Relaxed surfaces of YCuSb2 (P4/nmm)

Miller indices refer to the conventional cell with roughly a = 4.2 Å, c = 9.8 Å. A slab's termination, or an adsorbate's site, needn't be the most stable one. Unless it was free, the lattice is the bulk crystal's, which may come from another functional.

A (001) slab (8 Cu, 16 Sb and 8 Y atoms), relaxed in PBEsol:
32
Lattice="4.2493 0 0 0 8.4986 0 0 0 34.708" pbc="T T F"
Sb 3.187 3.522 7.543
Sb 1.062 5.38 7.858
Y 1.062 3.278 10.169
Y 1.062 7.288 10.359
Sb 3.187 0.994 10.53
Sb 3.187 5.28 11.116
Cu 1.062 1.049 12.328
Cu 3.187 2.875 12.431
Cu 3.187 7.653 12.486
Cu 1.062 5.31 12.639
Sb 1.062 3.093 13.98
Sb 1.062 7.51 14.03
Y 3.187 5.312 14.88
Y 3.187 1.05 15.006
Sb 3.187 3.193 17.317
Sb 1.062 5.317 17.316
Sb 1.062 1.057 17.391
Sb 3.187 7.431 17.392
Y 1.062 3.199 19.702
Y 1.062 7.436 19.828
Sb 3.187 1.157 20.728
Sb 3.187 5.238 20.678
Cu 3.187 7.438 22.069
Cu 1.062 5.095 22.222
Cu 1.062 1.374 22.277
Cu 3.187 3.2 22.381
Sb 1.062 7.468 23.592
Sb 1.062 3.255 24.178
Y 3.187 5.46 24.349
Y 3.187 0.971 24.539
Sb 3.187 7.368 26.85
Sb 1.062 0.727 27.165

A (001) slab (4 Cu, 8 Sb and 4 Y atoms), relaxed in PBEsol with the first 7 atoms held:
16
Lattice="4.2493 0 0 0 4.2493 0 0 0 32.2665" pbc="T T F"
Y 3.187 3.187 12.471
Sb 3.187 1.062 14.913
Sb 1.062 3.187 14.913
Y 1.062 1.062 17.354
Sb 3.187 3.187 18.201
Cu 3.187 1.062 19.765
Cu 1.062 3.187 19.765
Y 1.062 1.062 8.007
Sb 3.187 3.187 8.097
Cu 3.187 1.062 9.983
Cu 1.062 3.187 9.983
Sb 1.062 1.062 11.487
Sb 1.062 1.062 21.339
Y 3.187 3.187 22.13
Sb 3.187 1.062 24.655
Sb 1.062 3.187 24.655

A (101) slab (6 Cu, 12 Sb and 6 Y atoms), relaxed in PBEsol:
24
Lattice="4.2493 0 0 0 10.5936 0 0 0 26.2859" pbc="T T F"
Sb 1.062 7.58 7.693
Sb 1.062 3.149 8.057
Cu 3.187 8.348 8.753
Y 3.187 5.444 9.24
Y 1.062 10.58 9.331
Sb 3.187 2.361 9.952
Cu 1.062 7.665 10.361
Sb 3.187 9.218 11.104
Sb 1.062 5.35 11.51
Sb 1.062 1.428 12.111
Cu 3.187 6.799 12.168
Y 3.187 3.65 12.98
Y 1.062 9.015 13.306
Cu 1.062 5.866 14.118
Sb 3.187 0.643 14.175
Sb 3.187 7.315 14.776
Sb 1.062 3.446 15.182
Cu 3.187 5 15.925
Sb 1.062 10.304 16.334
Y 3.187 2.085 16.955
Y 1.062 7.221 17.046
Cu 1.062 4.317 17.533
Sb 3.187 9.515 18.229
Sb 3.187 5.085 18.593

A (102) slab (8 Cu, 16 Sb and 8 Y atoms), relaxed in PBEsol:
32
Lattice="4.2493 0 0 0 12.8994 0 0 0 26.5088" pbc="T T F"
Sb 1.062 1.442 7.529
Sb 1.062 5.278 7.944
Y 1.062 11.167 8.044
Cu 1.062 7.771 8.093
Sb 3.187 9.091 8.459
Cu 3.187 6.466 9.116
Sb 3.187 0.273 9.23
Y 3.187 3.365 9.283
Cu 1.062 5.275 10.576
Y 1.062 8.44 10.889
Sb 1.062 11.725 10.985
Sb 1.062 2.666 11.417
Sb 3.187 6.324 11.768
Y 3.187 0.622 12.547
Cu 3.187 3.779 12.476
Sb 3.187 10.273 12.473
Cu 1.062 2.423 14.033
Y 1.062 5.579 13.962
Sb 1.062 8.828 14.036
Sb 1.062 12.777 14.741
Sb 3.187 3.535 15.092
Sb 3.187 7.375 15.524
Y 3.187 10.661 15.62
Cu 3.187 0.927 15.932
Y 1.062 2.837 17.226
Sb 1.062 5.929 17.279
Cu 1.062 12.635 17.392
Sb 1.062 10.01 18.05
Cu 3.187 11.33 18.415
Y 3.187 7.934 18.464
Sb 3.187 0.924 18.565
Sb 3.187 4.759 18.98

A (112) slab (10 Cu, 20 Sb and 10 Y atoms), relaxed in PBEsol:
40
Lattice="6.0094 0 0 0 11.4141 0 0 0 26.4259" pbc="T T F"
Sb 0 10.192 7.506
Sb 1.487 2.476 7.944
Sb 4.523 2.476 7.944
Sb 0 5.908 8.164
Y 3.005 10.959 8.238
Y 3.005 5.296 8.341
Cu 1.27 8.139 8.4
Cu 4.74 8.139 8.4
Sb 3.005 8.577 10.186
Sb 1.516 0.994 10.582
Sb 4.494 0.994 10.582
Y 0 3.766 10.628
Cu 1.275 6.579 10.558
Cu 4.735 6.579 10.558
Y 0 9.562 10.713
Sb 3.005 4.612 11.176
Sb 0 7.239 12.774
Y 3.005 2.259 13.188
Cu 1.409 5.086 13.213
Cu 4.6 5.086 13.213
Y 3.005 7.913 13.238
Sb 1.526 10.793 13.213
Sb 4.484 10.793 13.213
Sb 0 2.933 13.652
Sb 3.005 5.56 15.25
Y 0 0.611 15.713
Y 0 6.406 15.798
Sb 1.516 9.179 15.844
Sb 4.494 9.179 15.844
Cu 1.275 3.593 15.868
Cu 4.735 3.593 15.868
Sb 3.005 1.595 16.24
Cu 1.27 2.034 18.026
Cu 4.74 2.034 18.026
Y 3.005 4.876 18.085
Y 3.005 10.628 18.188
Sb 0 4.265 18.261
Sb 1.487 7.697 18.482
Sb 4.523 7.697 18.482
Sb 0 11.394 18.92

A (103) slab (8 Cu, 16 Sb and 8 Y atoms), relaxed in PBEsol:
32
Lattice="4.2493 0 0 0 16.0212 0 0 0 24.3083" pbc="T T F"
Sb 1.062 7.295 7.528
Sb 3.187 2.282 7.693
Cu 1.062 9.772 7.965
Sb 1.062 0.483 8.546
Y 3.187 5.299 8.54
Sb 3.187 11.021 8.573
Y 1.062 13.17 8.572
Cu 3.187 8.332 8.795
Cu 1.062 6.775 10.154
Sb 3.187 14.828 10.19
Sb 1.062 4.064 10.29
Y 1.062 9.9 10.846
Y 3.187 1.84 10.869
Sb 3.187 7.687 11.418
Cu 3.187 5.052 11.516
Sb 1.062 13.085 11.554
Cu 1.062 3.322 12.792
Sb 3.187 11.311 12.754
Sb 1.062 0.687 12.891
Y 1.062 6.534 13.439
Y 3.187 14.495 13.463
Sb 3.187 4.31 14.018
Sb 1.062 9.567 14.118
Cu 3.187 1.599 14.154
Cu 1.062 0.043 15.513
Y 3.187 11.225 15.736
Sb 1.062 13.375 15.736
Y 1.062 3.075 15.768
Sb 3.187 7.891 15.762
Cu 3.187 14.623 16.343
Sb 1.062 6.092 16.615
Sb 3.187 1.08 16.781

A (100) slab (6 Cu, 12 Sb and 6 Y atoms), relaxed in PBEsol:
24
Lattice="4.2493 0 0 0 9.704 0 0 0 25.9233" pbc="T T F"
Sb 1.062 4.718 7.442
Sb 3.187 8.596 7.403
Y 3.187 2.272 7.886
Cu 1.062 0.009 8.087
Sb 3.187 4.831 9.569
Y 1.062 7.25 9.632
Cu 3.187 9.678 9.84
Sb 1.062 1.674 9.965
Sb 1.062 4.87 11.855
Sb 3.187 8.094 11.855
Y 3.187 2.487 11.979
Cu 1.062 9.677 11.971
Y 1.062 7.217 13.944
Cu 3.187 0.027 13.952
Sb 1.062 1.61 14.068
Sb 3.187 4.834 14.068
Sb 3.187 8.03 15.958
Cu 1.062 0.026 16.084
Y 3.187 2.454 16.292
Sb 1.062 4.873 16.354
Cu 3.187 9.695 17.836
Y 1.062 7.432 18.037
Sb 1.062 1.108 18.521
Sb 3.187 4.986 18.481

A (113) slab (20 Cu, 40 Sb and 20 Y atoms), relaxed in PBEsol:
80
Lattice="12.0189 0 0 3.0047 13.2447 0 0 0 26.3073" pbc="T T F"
Sb 1.398 1.748 7.702
Sb 10.568 1.781 7.722
Sb 12.01 4.886 8.273
Sb 5.995 4.575 8.438
Y 2.948 4.389 8.515
Y 9.048 4.421 8.52
Sb 12.02 9.137 8.526
Sb 5.995 9.062 8.567
Cu 4.759 6.832 9.009
Cu 7.223 6.833 9.019
Cu 10.739 7.002 9.04
Cu 13.305 6.994 9.024
Y 3.025 9.776 9.385
Y 8.966 9.75 9.388
Sb 4.53 12.725 9.611
Sb 13.473 12.71 9.604
Sb 10.508 12.649 9.679
Sb 7.487 12.697 9.677
Y 5.997 2.14 10.492
Y 12.014 2.235 10.467
Cu 1.264 5.005 10.807
Cu 10.744 4.998 10.81
Cu 7.282 4.948 10.915
Cu 4.731 4.956 10.915
Sb 3.017 7.011 10.856
Sb 8.989 7.001 10.854
Sb 2.993 2.91 11.03
Sb 9.014 2.892 11.012
Y 6.008 7.898 11.561
Y 12.019 7.874 11.585
Sb 4.491 10.668 12.018
Sb 7.506 10.716 11.983
Sb 10.523 10.705 11.969
Sb 13.525 10.653 12.02
Y 2.996 0.221 12.524
Y 9.02 0.204 12.507
Sb 12.012 0.762 13.134
Cu 4.572 3.078 13.1
Cu 7.468 3.075 13.103
Sb 12.012 5.168 13.081
Sb 6.016 0.872 13.226
Cu 1.438 2.962 13.207
Cu 10.56 2.964 13.204
Sb 6.017 5.278 13.174
Y 3.013 5.819 13.783
Y 9.008 5.835 13.801
Sb 4.523 8.616 14.289
Sb 7.508 8.632 14.287
Sb 10.51 8.579 14.339
Sb 13.527 8.568 14.325
Y 3.006 11.387 14.746
Y 9.014 11.411 14.722
Sb 3.017 3.13 15.278
Sb 9.014 3.148 15.296
Cu 1.279 1.084 15.393
Cu 10.746 1.091 15.393
Cu 4.745 1.035 15.501
Cu 7.284 1.042 15.497
Sb 5.997 12.273 15.452
Sb 12.044 12.284 15.454
Y 6.014 3.805 15.84
Y 12.031 3.9 15.816
Sb 1.527 6.588 16.63
Sb 10.525 6.635 16.628
Sb 4.484 6.559 16.696
Sb 7.561 6.575 16.704
Y 5.989 9.509 16.922
Y 12.067 9.534 16.92
Cu 7.728 12.291 17.283
Cu 10.294 12.283 17.267
Cu 4.256 12.452 17.298
Cu 13.81 12.452 17.288
Sb 3.019 10.223 17.741
Y 8.98 1.618 17.787
Y 3.061 1.651 17.792
Sb 9.013 10.147 17.781
Sb 12.033 1.465 17.869
Sb 6.018 1.154 18.034
Sb 4.612 4.292 18.605
Sb 7.46 4.259 18.586

A (201) slab (10 Cu, 20 Sb and 10 Y atoms), relaxed in PBEsol:
40
Lattice="4.2493 0 0 0 19.8678 0 0 0 25.6775" pbc="T T F"
Sb 1.062 4.147 7.385
Sb 1.062 17.712 8.321
Y 3.187 6.434 8.36
Sb 3.187 9.904 8.683
Cu 1.062 8.657 9.048
Cu 3.187 18.722 9.131
Y 1.062 1.122 9.298
Sb 3.187 3.549 9.429
Sb 1.062 13.512 9.696
Y 3.187 16.021 10.326
Sb 1.062 6.608 10.491
Cu 3.187 8.284 10.801
Cu 1.062 18.332 10.928
Y 1.062 10.694 11.161
Sb 3.187 0.127 11.285
Sb 1.062 3.089 11.709
Sb 3.187 13.149 11.668
Y 3.187 5.371 12.234
Sb 1.062 16.287 12.556
Cu 1.062 7.854 12.812
Cu 3.187 17.858 12.866
Sb 3.187 9.425 13.121
Y 1.062 0.473 13.444
Sb 3.187 2.755 13.968
Sb 1.062 12.563 14.009
Sb 1.062 5.717 14.393
Y 3.187 15.018 14.516
Cu 3.187 7.38 14.75
Cu 1.062 17.428 14.876
Sb 3.187 19.104 15.186
Y 1.062 9.691 15.351
Sb 3.187 12.2 15.981
Sb 1.062 2.295 16.249
Y 3.187 4.723 16.38
Cu 1.062 6.99 16.547
Cu 3.187 17.055 16.629
Sb 1.062 15.808 16.994
Y 1.062 19.278 17.318
Sb 3.187 8 17.356
Sb 3.187 1.697 18.292

A (111) slab (16 Cu, 32 Sb and 16 Y atoms), relaxed in PBEsol:
64
Lattice="10.5936 0 0 -3.409 11.5253 0 0 0 26.7811" pbc="T T F"
Cu 9.066 0.853 8.21
Cu 6.393 9.994 8.221
Sb 6.999 2.115 8.534
Sb 5.361 7.808 8.545
Y 5.471 4.756 8.691
Y 3.548 10.427 8.734
Sb 3.184 2.5 8.944
Sb 2.28 5.405 8.942
Sb 1.343 8.196 8.92
Sb 0.518 11.148 8.938
Sb 0.481 0.164 9.448
Sb 8.702 5.7 9.395
Y 0.019 3.234 9.853
Y -1.684 8.818 9.855
Cu 8.434 0.966 10.644
Cu 7.58 3.66 10.647
Cu 6.657 6.804 10.666
Cu 5.903 9.543 10.658
Y 5.34 1.555 11.204
Y 3.624 7.363 11.186
Sb 5.314 4.699 11.599
Sb 3.656 10.483 11.652
Sb 2.327 2.278 11.882
Sb 1.475 5.138 11.877
Sb 0.611 8.026 11.883
Sb -0.223 10.874 11.891
Sb 9.154 2.683 12.478
Sb 7.434 8.489 12.498
Y -1.618 5.787 12.572
Y 0.117 0.036 12.651
Cu 6.803 3.421 13.34
Cu 5.865 6.585 13.339
Cu 7.566 0.829 13.441
Cu 5.096 9.19 13.442
Y 3.659 4.214 14.13
Y 1.984 9.988 14.209
Sb 5.216 1.567 14.303
Sb 3.526 7.287 14.283
Sb 1.448 1.972 14.899
Sb 0.589 4.901 14.89
Sb -0.245 7.749 14.898
Sb -1.108 10.638 14.904
Sb 7.304 5.293 15.129
Sb 5.646 11.076 15.183
Y 9.029 2.695 15.577
Y 7.336 8.412 15.595
Cu 6.789 0.59 16.134
Cu 5.935 3.284 16.137
Cu 5.058 6.232 16.123
Cu 4.304 8.971 16.115
Y 3.756 1.016 16.928
Y 2.05 6.958 16.926
Sb 3.295 4.086 17.333
Sb 2.258 10.075 17.386
Sb 0.591 1.75 17.837
Sb -0.151 4.628 17.844
Sb -1.914 10.371 17.839
Sb -0.976 7.579 17.861
Y 7.412 5.349 18.047
Y 5.489 11.02 18.09
Sb 7.371 2.135 18.247
Sb 5.599 7.967 18.236
Cu 5.303 3.397 18.571
Cu 4.567 5.782 18.56
